Relaxed structures from a DFT study of an adlayer of cod on Al-terminated θ-CuAl2(001)

They can include metastable forms and reference structures, such as a clean host or a free molecule. Learned potentials proposed many of the starting structures, and made any amorphous part.

A slab (Al80C16Cu30H24), relaxed in rev-vdW-DF2 with the first 60 atoms held:
150
Lattice="13.5152 0 0 0 13.5152 0 0 0 27.5" pbc="T T F"
Al 2.275 0.068 6
Al 5.474 0.428 6
Al 13.447 2.275 6
Al 3.131 2.635 6
Al 7.681 2.771 6
Al 10.88 3.131 6
Al 5.338 4.978 6
Al 8.537 5.338 6
Al 13.087 5.474 6
Al 2.771 5.834 6
Al 10.744 7.681 6
Al 0.428 8.041 6
Al 4.978 8.177 6
Al 8.177 8.537 6
Al 2.635 10.384 6
Al 5.834 10.744 6
Al 10.384 10.88 6
Al 0.068 11.24 6
Al 8.041 13.087 6
Al 11.24 13.447 6
Cu 0 0 7.218
Cu 9.461 1.352 7.218
Cu 5.406 2.703 7.218
Cu 1.352 4.055 7.218
Cu 10.812 5.406 7.218
Cu 6.758 6.758 7.218
Cu 2.703 8.109 7.218
Cu 12.164 9.461 7.218
Cu 8.109 10.812 7.218
Cu 4.055 12.164 7.218
Al 3.987 0.924 8.435
Al 7.186 1.284 8.435
Al 11.736 1.419 8.435
Al 1.419 1.779 8.435
Al 9.393 3.627 8.435
Al 12.591 3.987 8.435
Al 3.627 4.122 8.435
Al 6.826 4.482 8.435
Al 1.284 6.33 8.435
Al 4.482 6.69 8.435
Al 9.033 6.826 8.435
Al 12.232 7.186 8.435
Al 6.69 9.033 8.435
Al 9.889 9.393 8.435
Al 0.924 9.529 8.435
Al 4.122 9.889 8.435
Al 12.096 11.736 8.435
Al 1.779 12.096 8.435
Al 6.33 12.232 8.435
Al 9.529 12.591 8.435
Cu 0 0 9.653
Cu 9.461 1.352 9.653
Cu 5.406 2.703 9.653
Cu 1.352 4.055 9.653
Cu 10.812 5.406 9.653
Cu 6.758 6.758 9.653
Cu 2.703 8.109 9.653
Cu 12.164 9.461 9.653
Cu 8.109 10.812 9.653
Cu 4.055 12.164 9.653
Al 2.285 0.115 10.798
Al 13.43 2.291 10.793
Al 3.134 2.664 10.805
Al 7.679 2.74 10.806
Al 10.899 3.115 10.793
Al 8.527 5.29 10.797
Al 13.089 5.497 10.81
Al 10.73 7.684 10.802
Al 0.419 8.033 10.81
Al 4.98 8.182 10.81
Al 8.203 8.524 10.798
Al 2.608 10.398 10.797
Al 5.831 10.736 10.81
Al 10.393 10.889 10.809
Al 0.082 11.239 10.802
Al 11.239 13.425 10.811
Al 5.525 0.413 10.875
Al 5.287 4.993 10.877
Al 2.807 5.834 10.902
Al 8.006 13.088 10.9
Cu 0.006 0.013 12.116
Cu 9.467 1.311 12.116
Cu 5.41 2.701 12.108
Cu 1.346 4.095 12.116
Cu 10.805 5.395 12.115
Cu 6.763 6.74 12.115
Cu 2.693 8.115 12.122
Cu 12.163 9.461 12.111
Cu 8.117 10.807 12.121
Cu 4.047 12.183 12.113
Al 3.859 0.965 13.026
Al 6.956 4.447 13.026
Al 11.751 1.462 13.084
Al 1.379 1.816 13.095
Al 9.438 3.592 13.095
Al 12.578 3.948 13.085
Al 1.139 6.395 13.058
Al 9.046 6.859 13.087
Al 12.182 7.202 13.121
Al 6.66 9.038 13.06
Al 9.883 9.343 13.088
Al 0.928 9.583 13.086
Al 4.152 9.889 13.059
Al 12.146 11.72 13.122
Al 1.766 12.066 13.089
Al 9.673 12.527 13.057
Al 4.552 6.892 13.238
Al 6.269 12.066 13.216
Al 7.298 1.583 13.295
Al 3.53 3.856 13.271
C 6.983 0.796 15.134
C 3.854 4.619 15.121
C 4.294 6.106 15.095
C 6.521 12.831 15.082
H 7.36 12.208 15.45
H 6.137 1.421 15.491
H 4.714 4 15.455
H 6.437 5.976 15.492
H 3.445 6.712 15.468
H 4.38 12.987 15.482
H 9.025 0.377 15.743
H 8.59 2.083 15.835
H 2.283 3.283 15.806
H 1.808 4.981 15.755
C 5.533 6.433 15.944
H 5.709 7.526 15.918
H 5.084 11.42 15.883
C 5.277 12.51 15.925
C 8.205 1.063 16.033
C 2.645 4.308 16.024
H 5.514 4.87 17.449
C 5.465 5.972 17.422
C 5.355 12.946 17.411
H 5.329 0.533 17.457
C 7.978 0.959 17.562
C 2.882 4.383 17.553
H 7.123 1.609 17.821
H 3.754 3.748 17.792
H 6.364 6.344 17.941
H 4.449 12.583 17.925
H 2.016 3.914 18.049
H 8.858 1.395 18.061
C 3.07 5.767 18.111
C 4.22 6.454 18.094
C 6.59 12.425 18.072
C 7.758 13.083 18.093
H 4.237 7.465 18.515
H 6.548 11.409 18.478
H 8.63 12.584 18.527
H 2.187 6.237 18.555

A slab (Al80C16Cu30H24), relaxed in rev-vdW-DF2 with the first 60 atoms held:
150
Lattice="13.5152 0 0 0 13.5152 0 0 0 27.5" pbc="T T F"
Al 2.275 0.068 6
Al 5.474 0.428 6
Al 13.447 2.275 6
Al 3.131 2.635 6
Al 7.681 2.771 6
Al 10.88 3.131 6
Al 5.338 4.978 6
Al 8.537 5.338 6
Al 13.087 5.474 6
Al 2.771 5.834 6
Al 10.744 7.681 6
Al 0.428 8.041 6
Al 4.978 8.177 6
Al 8.177 8.537 6
Al 2.635 10.384 6
Al 5.834 10.744 6
Al 10.384 10.88 6
Al 0.068 11.24 6
Al 8.041 13.087 6
Al 11.24 13.447 6
Cu 0 0 7.218
Cu 9.461 1.352 7.218
Cu 5.406 2.703 7.218
Cu 1.352 4.055 7.218
Cu 10.812 5.406 7.218
Cu 6.758 6.758 7.218
Cu 2.703 8.109 7.218
Cu 12.164 9.461 7.218
Cu 8.109 10.812 7.218
Cu 4.055 12.164 7.218
Al 3.987 0.924 8.435
Al 7.186 1.284 8.435
Al 11.736 1.419 8.435
Al 1.419 1.779 8.435
Al 9.393 3.627 8.435
Al 12.591 3.987 8.435
Al 3.627 4.122 8.435
Al 6.826 4.482 8.435
Al 1.284 6.33 8.435
Al 4.482 6.69 8.435
Al 9.033 6.826 8.435
Al 12.232 7.186 8.435
Al 6.69 9.033 8.435
Al 9.889 9.393 8.435
Al 0.924 9.529 8.435
Al 4.122 9.889 8.435
Al 12.096 11.736 8.435
Al 1.779 12.096 8.435
Al 6.33 12.232 8.435
Al 9.529 12.591 8.435
Cu 0 0 9.653
Cu 9.461 1.352 9.653
Cu 5.406 2.703 9.653
Cu 1.352 4.055 9.653
Cu 10.812 5.406 9.653
Cu 6.758 6.758 9.653
Cu 2.703 8.109 9.653
Cu 12.164 9.461 9.653
Cu 8.109 10.812 9.653
Cu 4.055 12.164 9.653
Al 2.289 0.101 10.816
Al 5.508 0.422 10.804
Al 13.394 2.295 10.777
Al 3.133 2.65 10.801
Al 7.711 2.822 10.76
Al 13.094 5.513 10.784
Al 10.712 7.675 10.784
Al 0.421 8.04 10.8
Al 4.987 8.154 10.813
Al 8.195 8.511 10.77
Al 2.617 10.387 10.817
Al 5.834 10.707 10.826
Al 0.076 11.232 10.814
Al 8.039 13.098 10.82
Al 11.231 13.427 10.814
Al 10.847 3.148 10.862
Al 5.324 4.989 10.903
Al 8.575 5.354 10.896
Al 2.828 5.829 10.896
Al 10.371 10.865 10.864
Cu 0.011 0.005 12.123
Cu 9.476 1.382 12.138
Cu 5.401 2.704 12.098
Cu 1.356 4.089 12.096
Cu 10.817 5.406 12.094
Cu 6.812 6.717 12.143
Cu 2.706 8.104 12.126
Cu 12.123 9.468 12.13
Cu 8.114 10.798 12.144
Cu 4.066 12.16 12.143
Al 7.014 4.354 12.986
Al 1.136 6.392 13.041
Al 9.763 9.084 13.017
Al 3.944 0.942 13.069
Al 7.215 1.349 13.116
Al 11.784 1.483 13.074
Al 1.435 1.798 13.056
Al 12.615 3.981 13.058
Al 12.176 7.201 13.101
Al 6.737 8.985 13.105
Al 0.892 9.528 13.102
Al 4.225 9.858 13.055
Al 12.051 11.762 13.088
Al 1.755 12.01 13.074
Al 6.381 12.352 13.075
Al 9.565 12.594 13.098
Al 3.546 3.904 13.234
Al 4.603 6.95 13.282
Al 9.602 3.574 13.424
Al 9.019 6.506 13.543
C 3.804 4.677 15.084
C 4.297 6.147 15.12
C 9.769 4.213 15.362
C 9.365 5.699 15.413
H 4.634 4.043 15.452
H 1.677 4.904 15.525
H 11.296 6.721 15.512
H 3.479 6.792 15.505
H 10.858 4.121 15.55
H 6.33 5.647 15.649
H 5.976 7.368 15.781
H 2.335 3.309 15.902
C 2.566 4.391 15.946
H 8.396 5.777 15.935
H 9.183 2.231 16.037
C 5.554 6.363 15.98
C 10.372 6.611 16.127
H 7.933 3.464 16.24
H 9.949 7.628 16.216
C 9.022 3.287 16.331
C 2.696 4.814 17.433
H 11.428 5.207 17.402
H 2.713 5.915 17.487
C 10.826 6.122 17.527
C 5.384 6.242 17.514
C 9.438 3.404 17.822
H 4.573 6.926 17.821
H 10.535 3.276 17.871
H 1.793 4.48 17.969
C 5.123 4.855 18.037
H 6.308 6.625 17.979
H 11.489 6.887 17.964
C 3.931 4.243 18.053
H 9.004 2.548 18.364
H 5.99 4.316 18.434
C 9.659 5.856 18.424
H 3.864 3.227 18.455
C 9.032 4.675 18.519
H 9.255 6.711 18.978
H 8.149 4.613 19.164

A slab (Al80C24Cu30H36), relaxed in rev-vdW-DF2 with the first 60 atoms held:
170
Lattice="13.5152 0 0 0 13.5152 0 0 0 27.5" pbc="T T F"
Al 2.275 0.068 6
Al 5.474 0.428 6
Al 13.447 2.275 6
Al 3.131 2.635 6
Al 7.681 2.771 6
Al 10.88 3.131 6
Al 5.338 4.978 6
Al 8.537 5.338 6
Al 13.087 5.474 6
Al 2.771 5.834 6
Al 10.744 7.681 6
Al 0.428 8.041 6
Al 4.978 8.177 6
Al 8.177 8.537 6
Al 2.635 10.384 6
Al 5.834 10.744 6
Al 10.384 10.88 6
Al 0.068 11.24 6
Al 8.041 13.087 6
Al 11.24 13.447 6
Cu 0 0 7.218
Cu 9.461 1.352 7.218
Cu 5.406 2.703 7.218
Cu 1.352 4.055 7.218
Cu 10.812 5.406 7.218
Cu 6.758 6.758 7.218
Cu 2.703 8.109 7.218
Cu 12.164 9.461 7.218
Cu 8.109 10.812 7.218
Cu 4.055 12.164 7.218
Al 3.987 0.924 8.435
Al 7.186 1.284 8.435
Al 11.736 1.419 8.435
Al 1.419 1.779 8.435
Al 9.393 3.627 8.435
Al 12.591 3.987 8.435
Al 3.627 4.122 8.435
Al 6.826 4.482 8.435
Al 1.284 6.33 8.435
Al 4.482 6.69 8.435
Al 9.033 6.826 8.435
Al 12.232 7.186 8.435
Al 6.69 9.033 8.435
Al 9.889 9.393 8.435
Al 0.924 9.529 8.435
Al 4.122 9.889 8.435
Al 12.096 11.736 8.435
Al 1.779 12.096 8.435
Al 6.33 12.232 8.435
Al 9.529 12.591 8.435
Cu 0 0 9.653
Cu 9.461 1.352 9.653
Cu 5.406 2.703 9.653
Cu 1.352 4.055 9.653
Cu 10.812 5.406 9.653
Cu 6.758 6.758 9.653
Cu 2.703 8.109 9.653
Cu 12.164 9.461 9.653
Cu 8.109 10.812 9.653
Cu 4.055 12.164 9.653
Al 2.276 0.088 10.792
Al 5.5 0.415 10.806
Al 13.386 2.276 10.772
Al 3.122 2.608 10.788
Al 10.844 3.128 10.814
Al 5.334 4.978 10.814
Al 2.771 5.83 10.81
Al 10.783 7.679 10.826
Al 4.994 8.207 10.792
Al 8.238 8.524 10.8
Al 2.594 10.397 10.8
Al 5.832 10.735 10.797
Al 10.426 10.932 10.763
Al 8.056 13.085 10.822
Al 7.706 2.796 10.889
Al 8.539 5.295 10.869
Al 13.101 5.495 10.899
Al 0.429 8.003 10.883
Al 0.035 11.263 10.868
Al 11.267 13.47 10.901
Cu 13.503 0.012 12.101
Cu 5.427 2.685 12.116
Cu 1.346 4.051 12.115
Cu 10.816 5.377 12.118
Cu 6.803 6.763 12.113
Cu 2.71 8.106 12.13
Cu 12.206 9.492 12.14
Cu 8.112 10.794 12.101
Cu 4.055 12.171 12.108
Cu 9.477 1.342 12.161
Al 12.56 3.704 12.991
Al 4.522 6.638 13.039
Al 9.125 6.978 13.042
Al 9.662 12.484 12.994
Al 3.928 0.945 13.078
Al 7.156 1.131 13.055
Al 1.432 1.765 13.08
Al 3.662 4.112 13.056
Al 6.834 4.492 13.123
Al 6.673 9.037 13.089
Al 9.95 9.481 13.12
Al 1.002 9.652 13.064
Al 4.182 9.889 13.066
Al 1.798 12.145 13.096
Al 6.319 12.184 13.111
Al 12.198 7.202 13.153
Al 9.872 3.448 13.428
Al 1.71 6.184 13.357
Al 12.282 11.693 13.44
Al 11.704 1.129 13.504
C 7.473 4.233 15.04
C 12.889 6.758 15.019
C 8.957 3.827 15.198
H 12.27 5.859 15.217
C 0.857 6.341 15.177
H 6.835 3.373 15.334
C 11.967 0.327 15.376
C 12.298 12.338 15.388
H 0.519 4.22 15.48
H 6.053 5.822 15.491
H 0.428 1.217 15.641
H 9.514 4.709 15.572
H 8.874 1.698 15.674
H 7.741 6.298 15.663
H 1.417 7.167 15.661
H 12.953 8.817 15.714
H 13.348 12.184 15.709
H 10.966 0.449 15.827
H 11.351 8.07 15.798
H 2.156 4.744 15.864
C 7.036 5.465 15.858
C 1.092 5.037 15.962
C 12.428 7.874 15.965
C 12.954 1.209 16.149
H 12.602 2.258 16.139
C 9.214 2.643 16.144
H 11.479 10.435 16.058
H 10.319 11.764 16.052
H 10.305 2.536 16.285
C 11.371 11.51 16.287
H 7.455 2.646 17.416
C 6.893 5.27 17.387
C 8.547 2.729 17.54
C 0.763 5.04 17.475
C 12.651 7.591 17.474
C 13.194 0.773 17.621
H 6.248 4.39 17.558
H 0.235 13.337 17.62
H 0.216 7.639 17.686
C 12.814 5.122 17.814
H 6.341 6.138 17.783
C 11.602 11.677 17.813
H 1.179 4.114 17.907
H 1.313 5.874 17.946
C 12.101 6.256 17.861
H 12.306 4.173 18.026
H 12.673 11.491 18.012
H 0.324 1.524 18.108
H 8.872 1.852 18.124
C 8.186 5.13 18.143
H 11.032 6.2 18.092
H 12.173 8.399 18.052
C 8.897 3.999 18.246
H 11.049 10.875 18.329
C 11.902 0.619 18.361
C 11.186 13.001 18.399
H 8.559 6.033 18.639
H 11.483 1.521 18.822
H 9.834 4.013 18.814
H 10.212 13.022 18.899

A slab (Al80C24Cu30H36), relaxed in rev-vdW-DF2 with the first 60 atoms held:
170
Lattice="13.5152 0 0 0 13.5152 0 0 0 27.5" pbc="T T F"
Al 2.275 0.068 6
Al 5.474 0.428 6
Al 13.447 2.275 6
Al 3.131 2.635 6
Al 7.681 2.771 6
Al 10.88 3.131 6
Al 5.338 4.978 6
Al 8.537 5.338 6
Al 13.087 5.474 6
Al 2.771 5.834 6
Al 10.744 7.681 6
Al 0.428 8.041 6
Al 4.978 8.177 6
Al 8.177 8.537 6
Al 2.635 10.384 6
Al 5.834 10.744 6
Al 10.384 10.88 6
Al 0.068 11.24 6
Al 8.041 13.087 6
Al 11.24 13.447 6
Cu 0 0 7.218
Cu 9.461 1.352 7.218
Cu 5.406 2.703 7.218
Cu 1.352 4.055 7.218
Cu 10.812 5.406 7.218
Cu 6.758 6.758 7.218
Cu 2.703 8.109 7.218
Cu 12.164 9.461 7.218
Cu 8.109 10.812 7.218
Cu 4.055 12.164 7.218
Al 3.987 0.924 8.435
Al 7.186 1.284 8.435
Al 11.736 1.419 8.435
Al 1.419 1.779 8.435
Al 9.393 3.627 8.435
Al 12.591 3.987 8.435
Al 3.627 4.122 8.435
Al 6.826 4.482 8.435
Al 1.284 6.33 8.435
Al 4.482 6.69 8.435
Al 9.033 6.826 8.435
Al 12.232 7.186 8.435
Al 6.69 9.033 8.435
Al 9.889 9.393 8.435
Al 0.924 9.529 8.435
Al 4.122 9.889 8.435
Al 12.096 11.736 8.435
Al 1.779 12.096 8.435
Al 6.33 12.232 8.435
Al 9.529 12.591 8.435
Cu 0 0 9.653
Cu 9.461 1.352 9.653
Cu 5.406 2.703 9.653
Cu 1.352 4.055 9.653
Cu 10.812 5.406 9.653
Cu 6.758 6.758 9.653
Cu 2.703 8.109 9.653
Cu 12.164 9.461 9.653
Cu 8.109 10.812 9.653
Cu 4.055 12.164 9.653
Al 2.275 0.088 10.793
Al 5.499 0.415 10.807
Al 13.387 2.276 10.771
Al 3.122 2.608 10.789
Al 10.844 3.127 10.814
Al 5.334 4.978 10.814
Al 2.771 5.83 10.81
Al 10.784 7.678 10.827
Al 4.994 8.207 10.792
Al 8.238 8.524 10.8
Al 2.595 10.396 10.8
Al 5.832 10.735 10.797
Al 10.427 10.932 10.763
Al 8.055 13.086 10.82
Al 7.706 2.796 10.889
Al 8.54 5.295 10.868
Al 13.101 5.494 10.9
Al 0.429 8.002 10.881
Al 0.036 11.261 10.867
Al 11.267 13.469 10.902
Cu 13.503 0.011 12.102
Cu 5.428 2.685 12.117
Cu 1.347 4.051 12.115
Cu 10.817 5.374 12.119
Cu 6.804 6.763 12.112
Cu 2.711 8.105 12.131
Cu 12.205 9.488 12.139
Cu 8.111 10.793 12.1
Cu 4.055 12.171 12.108
Cu 9.478 1.342 12.16
Al 12.562 3.699 12.992
Al 4.524 6.639 13.039
Al 9.126 6.975 13.042
Al 9.657 12.485 12.992
Al 3.926 0.945 13.077
Al 7.157 1.13 13.054
Al 1.429 1.765 13.082
Al 3.664 4.112 13.056
Al 6.837 4.492 13.122
Al 6.673 9.036 13.089
Al 9.949 9.478 13.118
Al 1.002 9.649 13.064
Al 4.182 9.889 13.067
Al 1.797 12.143 13.095
Al 6.319 12.184 13.111
Al 12.204 7.198 13.152
Al 9.876 3.445 13.43
Al 1.716 6.182 13.361
Al 12.278 11.689 13.43
Al 11.705 1.125 13.509
C 7.477 4.235 15.039
C 12.893 6.748 15.018
C 8.959 3.821 15.2
H 12.276 5.847 15.21
C 0.862 6.334 15.181
H 6.835 3.379 15.334
C 11.952 0.309 15.378
C 12.279 12.32 15.381
H 0.532 4.211 15.476
H 6.067 5.834 15.487
H 9.519 4.7 15.579
H 0.414 1.189 15.669
H 8.865 1.692 15.669
H 7.758 6.297 15.666
H 1.419 7.16 15.668
H 12.949 8.803 15.724
H 13.325 12.16 15.709
H 10.949 0.43 15.823
H 11.349 8.052 15.798
H 2.165 4.74 15.869
C 7.046 5.469 15.857
C 1.099 5.028 15.963
C 12.426 7.858 15.968
H 11.447 10.412 16.021
H 10.293 11.745 16.022
C 9.207 2.634 16.143
C 12.936 1.18 16.169
H 12.589 2.231 16.165
H 10.297 2.522 16.288
C 11.342 11.484 16.263
H 7.442 2.642 17.409
C 6.896 5.272 17.385
C 8.535 2.719 17.536
C 0.762 5.023 17.474
C 12.642 7.567 17.477
C 13.159 0.729 17.639
H 6.244 4.396 17.551
H 0.198 13.291 17.633
H 0.206 7.618 17.695
C 12.811 5.097 17.806
H 6.349 6.143 17.781
C 11.562 11.633 17.792
H 1.179 4.096 17.903
C 12.094 6.228 17.855
H 12.305 4.146 18.011
H 1.307 5.856 17.952
H 12.63 11.442 17.997
H 0.286 1.472 18.14
H 8.852 1.839 18.119
C 8.185 5.121 18.146
H 11.024 6.169 18.079
H 12.159 8.371 18.057
C 8.889 3.985 18.248
H 11.002 10.826 18.294
C 11.861 0.569 18.365
C 11.143 12.951 18.388
H 8.561 6.019 18.647
H 11.438 1.467 18.831
H 9.823 3.992 18.821
H 10.165 12.969 18.881

A slab (Al80C24Cu30H36), relaxed in rev-vdW-DF2 with the first 60 atoms held:
170
Lattice="13.5152 0 0 0 13.5152 0 0 0 27.5" pbc="T T F"
Al 2.275 0.068 6
Al 5.474 0.428 6
Al 13.447 2.275 6
Al 3.131 2.635 6
Al 7.681 2.771 6
Al 10.88 3.131 6
Al 5.338 4.978 6
Al 8.537 5.338 6
Al 13.087 5.474 6
Al 2.771 5.834 6
Al 10.744 7.681 6
Al 0.428 8.041 6
Al 4.978 8.177 6
Al 8.177 8.537 6
Al 2.635 10.384 6
Al 5.834 10.744 6
Al 10.384 10.88 6
Al 0.068 11.24 6
Al 8.041 13.087 6
Al 11.24 13.447 6
Cu 0 0 7.218
Cu 9.461 1.352 7.218
Cu 5.406 2.703 7.218
Cu 1.352 4.055 7.218
Cu 10.812 5.406 7.218
Cu 6.758 6.758 7.218
Cu 2.703 8.109 7.218
Cu 12.164 9.461 7.218
Cu 8.109 10.812 7.218
Cu 4.055 12.164 7.218
Al 3.987 0.924 8.435
Al 7.186 1.284 8.435
Al 11.736 1.419 8.435
Al 1.419 1.779 8.435
Al 9.393 3.627 8.435
Al 12.591 3.987 8.435
Al 3.627 4.122 8.435
Al 6.826 4.482 8.435
Al 1.284 6.33 8.435
Al 4.482 6.69 8.435
Al 9.033 6.826 8.435
Al 12.232 7.186 8.435
Al 6.69 9.033 8.435
Al 9.889 9.393 8.435
Al 0.924 9.529 8.435
Al 4.122 9.889 8.435
Al 12.096 11.736 8.435
Al 1.779 12.096 8.435
Al 6.33 12.232 8.435
Al 9.529 12.591 8.435
Cu 0 0 9.653
Cu 9.461 1.352 9.653
Cu 5.406 2.703 9.653
Cu 1.352 4.055 9.653
Cu 10.812 5.406 9.653
Cu 6.758 6.758 9.653
Cu 2.703 8.109 9.653
Cu 12.164 9.461 9.653
Cu 8.109 10.812 9.653
Cu 4.055 12.164 9.653
Al 2.278 0.066 10.818
Al 5.51 0.413 10.797
Al 13.393 2.293 10.778
Al 3.127 2.626 10.805
Al 7.708 2.818 10.765
Al 13.1 5.53 10.78
Al 10.711 7.682 10.777
Al 0.432 8.075 10.798
Al 4.988 8.146 10.806
Al 8.189 8.508 10.774
Al 5.835 10.697 10.81
Al 8.04 13.094 10.81
Al 11.225 13.43 10.806
Al 10.85 3.153 10.861
Al 5.33 4.976 10.903
Al 8.578 5.354 10.905
Al 2.838 5.819 10.875
Al 2.593 10.394 10.89
Al 10.366 10.866 10.857
Al 0.096 11.226 10.905
Cu 9.47 1.396 12.131
Cu 5.395 2.685 12.106
Cu 1.365 4.073 12.105
Cu 10.824 5.414 12.098
Cu 6.809 6.7 12.14
Cu 2.71 8.108 12.107
Cu 12.127 9.487 12.13
Cu 8.11 10.786 12.135
Cu 4.073 12.134 12.127
Cu 13.508 13.507 12.118
Al 7.01 4.339 12.992
Al 1.147 6.361 13.014
Al 9.774 9.099 13.026
Al 4.303 9.822 13.026
Al 3.949 0.912 13.061
Al 7.207 1.309 13.104
Al 11.772 1.473 13.08
Al 1.431 1.772 13.05
Al 12.614 3.972 13.066
Al 12.165 7.206 13.09
Al 6.799 8.943 13.144
Al 11.937 11.798 13.059
Al 6.373 12.315 13.079
Al 9.47 12.629 13.132
Al 1.825 12.203 13.208
Al 3.554 3.878 13.264
Al 4.596 6.93 13.257
Al 0.788 9.175 13.303
Al 9.614 3.585 13.417
Al 9.015 6.523 13.542
C 3.765 4.679 15.119
C 4.189 6.171 15.089
C 1.127 9.951 15.135
C 1.547 11.442 15.08
C 9.726 4.207 15.362
C 9.305 5.689 15.408
H 3.3 6.772 15.367
H 0.685 12.045 15.429
H 4.6 4.076 15.532
H 1.665 5.028 15.55
H 1.995 9.346 15.47
H 3.689 11.367 15.497
H 10.806 4.122 15.592
H 11.228 6.701 15.619
H 2.158 3.346 15.726
H 6.275 6.063 15.692
H 13.088 8.598 15.821
H 12.589 10.288 15.762
C 2.486 4.385 15.927
H 8.313 5.75 15.889
C 2.771 11.804 15.938
H 2.92 12.901 15.909
H 9.15 2.212 16.003
C 5.34 6.543 16.036
H 5.518 7.634 15.975
C 13.435 9.628 16.037
H 7.86 3.414 16.127
C 10.27 6.602 16.177
H 9.848 7.623 16.231
C 8.945 3.263 16.287
H 2.765 10.246 17.447
C 2.7 11.346 17.417
C 2.567 4.542 17.466
H 11.244 5.214 17.533
C 5.127 6.159 17.523
H 5.183 5.061 17.613
C 10.624 6.122 17.61
C 0.148 9.71 17.566
C 9.261 3.393 17.8
H 3.419 3.938 17.826
H 1.031 9.092 17.809
H 10.354 3.294 17.922
H 1.66 4.082 17.893
H 3.589 11.734 17.94
C 2.676 5.957 17.967
C 3.815 6.659 18.038
H 5.967 6.568 18.108
H 11.244 6.895 18.094
H 12.803 9.228 18.06
C 0.309 11.101 18.113
C 1.445 11.811 18.085
H 8.813 2.528 18.316
H 1.744 6.432 18.294
C 9.391 5.845 18.412
H 3.783 7.689 18.41
C 8.773 4.656 18.455
H 1.446 12.826 18.497
H 12.933 11.559 18.556
H 8.928 6.698 18.92
H 7.829 4.583 19.007

A slab (Al80C24Cu30H36), relaxed in rev-vdW-DF2 with the first 60 atoms held:
170
Lattice="13.5152 0 0 0 13.5152 0 0 0 27.5" pbc="T T F"
Al 2.275 0.068 6
Al 5.474 0.428 6
Al 13.447 2.275 6
Al 3.131 2.635 6
Al 7.681 2.771 6
Al 10.88 3.131 6
Al 5.338 4.978 6
Al 8.537 5.338 6
Al 13.087 5.474 6
Al 2.771 5.834 6
Al 10.744 7.681 6
Al 0.428 8.041 6
Al 4.978 8.177 6
Al 8.177 8.537 6
Al 2.635 10.384 6
Al 5.834 10.744 6
Al 10.384 10.88 6
Al 0.068 11.24 6
Al 8.041 13.087 6
Al 11.24 13.447 6
Cu 0 0 7.218
Cu 9.461 1.352 7.218
Cu 5.406 2.703 7.218
Cu 1.352 4.055 7.218
Cu 10.812 5.406 7.218
Cu 6.758 6.758 7.218
Cu 2.703 8.109 7.218
Cu 12.164 9.461 7.218
Cu 8.109 10.812 7.218
Cu 4.055 12.164 7.218
Al 3.987 0.924 8.435
Al 7.186 1.284 8.435
Al 11.736 1.419 8.435
Al 1.419 1.779 8.435
Al 9.393 3.627 8.435
Al 12.591 3.987 8.435
Al 3.627 4.122 8.435
Al 6.826 4.482 8.435
Al 1.284 6.33 8.435
Al 4.482 6.69 8.435
Al 9.033 6.826 8.435
Al 12.232 7.186 8.435
Al 6.69 9.033 8.435
Al 9.889 9.393 8.435
Al 0.924 9.529 8.435
Al 4.122 9.889 8.435
Al 12.096 11.736 8.435
Al 1.779 12.096 8.435
Al 6.33 12.232 8.435
Al 9.529 12.591 8.435
Cu 0 0 9.653
Cu 9.461 1.352 9.653
Cu 5.406 2.703 9.653
Cu 1.352 4.055 9.653
Cu 10.812 5.406 9.653
Cu 6.758 6.758 9.653
Cu 2.703 8.109 9.653
Cu 12.164 9.461 9.653
Cu 8.109 10.812 9.653
Cu 4.055 12.164 9.653
Al 2.281 0.033 10.812
Al 5.483 0.398 10.775
Al 3.129 2.584 10.81
Al 5.335 4.984 10.809
Al 8.519 5.322 10.805
Al 13.089 5.476 10.816
Al 2.806 5.817 10.796
Al 10.685 7.701 10.776
Al 0.423 8.032 10.801
Al 5.005 8.225 10.767
Al 10.396 10.939 10.778
Al 8.006 13.089 10.775
Al 11.244 13.487 10.807
Al 13.404 2.282 10.883
Al 7.661 2.757 10.857
Al 10.904 3.117 10.901
Al 8.143 8.56 10.863
Al 2.626 10.381 10.903
Al 5.873 10.762 10.904
Al 0.133 11.225 10.876
Cu 9.425 1.379 12.132
Cu 5.404 2.676 12.134
Cu 1.364 4.022 12.127
Cu 10.799 5.402 12.113
Cu 6.764 6.803 12.132
Cu 2.695 8.089 12.104
Cu 12.175 9.476 12.105
Cu 8.117 10.821 12.099
Cu 4.1 12.106 12.143
Cu 13.514 13.514 12.114
Al 7.067 0.988 13.023
Al 1.589 1.71 13.032
Al 12.241 7.173 13.046
Al 4.307 9.746 12.992
Al 11.957 11.756 13.017
Al 4.084 0.835 13.142
Al 9.224 3.692 13.052
Al 3.663 4.197 13.08
Al 6.757 4.522 13.135
Al 1.242 6.314 13.055
Al 4.5 6.705 13.1
Al 9.066 6.88 13.08
Al 9.908 9.379 13.067
Al 9.455 12.61 13.091
Al 12.614 4.045 13.167
Al 11.584 1.021 13.344
Al 0.842 9.251 13.268
Al 1.876 12.308 13.255
Al 6.913 8.99 13.424
Al 6.307 11.927 13.545
C 12.3 3.348 15.06
C 1.062 10.044 15.121
C 1.465 11.541 15.088
C 11.896 1.855 15.155
H 11.43 3.973 15.357
C 7.013 9.632 15.362
C 6.601 11.115 15.422
H 0.568 12.133 15.361
H 12.774 1.292 15.53
H 1.91 9.451 15.525
H 9.758 1.923 15.593
H 0.34 4.766 15.617
H 8.092 9.563 15.593
H 12.473 10.352 15.564
H 0.843 3.08 15.701
H 12.997 8.679 15.726
H 3.552 11.471 15.691
H 8.609 11.883 15.737
C 13.511 3.758 15.922
C 13.307 9.722 15.934
H 5.61 11.203 15.907
H 5.187 8.627 15.993
C 2.608 11.93 16.038
H 2.764 13.025 15.983
H 7.337 13.084 15.999
H 10.571 0.445 16.119
C 10.691 1.544 16.057
H 6.662 7.67 16.203
C 7.595 12.021 16.171
C 6.25 8.693 16.3
H 10.671 3.216 17.439
C 10.764 2.119 17.495
C 13.289 3.806 17.454
C 13.39 9.868 17.473
C 2.404 11.533 17.524
H 12.395 4.425 17.648
H 2.48 10.436 17.609
C 7.687 11.823 17.707
C 6.289 9.113 17.795
H 0.739 9.279 17.827
H 0.625 4.347 17.898
H 12.493 9.389 17.9
H 5.683 10.026 17.916
C 13.473 11.283 17.975
C 1.083 12.008 18.041
H 9.889 1.753 18.058
C 13.159 2.467 18.125
H 6.665 11.915 18.116
H 3.235 11.957 18.112
H 8.262 12.669 18.119
C 12.036 1.739 18.182
C 8.318 10.537 18.168
C 7.692 9.354 18.256
H 12.532 11.743 18.295
H 5.808 8.324 18.396
H 1.028 13.041 18.4
H 9.376 10.589 18.452
H 0.551 2.07 18.594
H 8.261 8.482 18.597
H 12.06 0.766 18.685
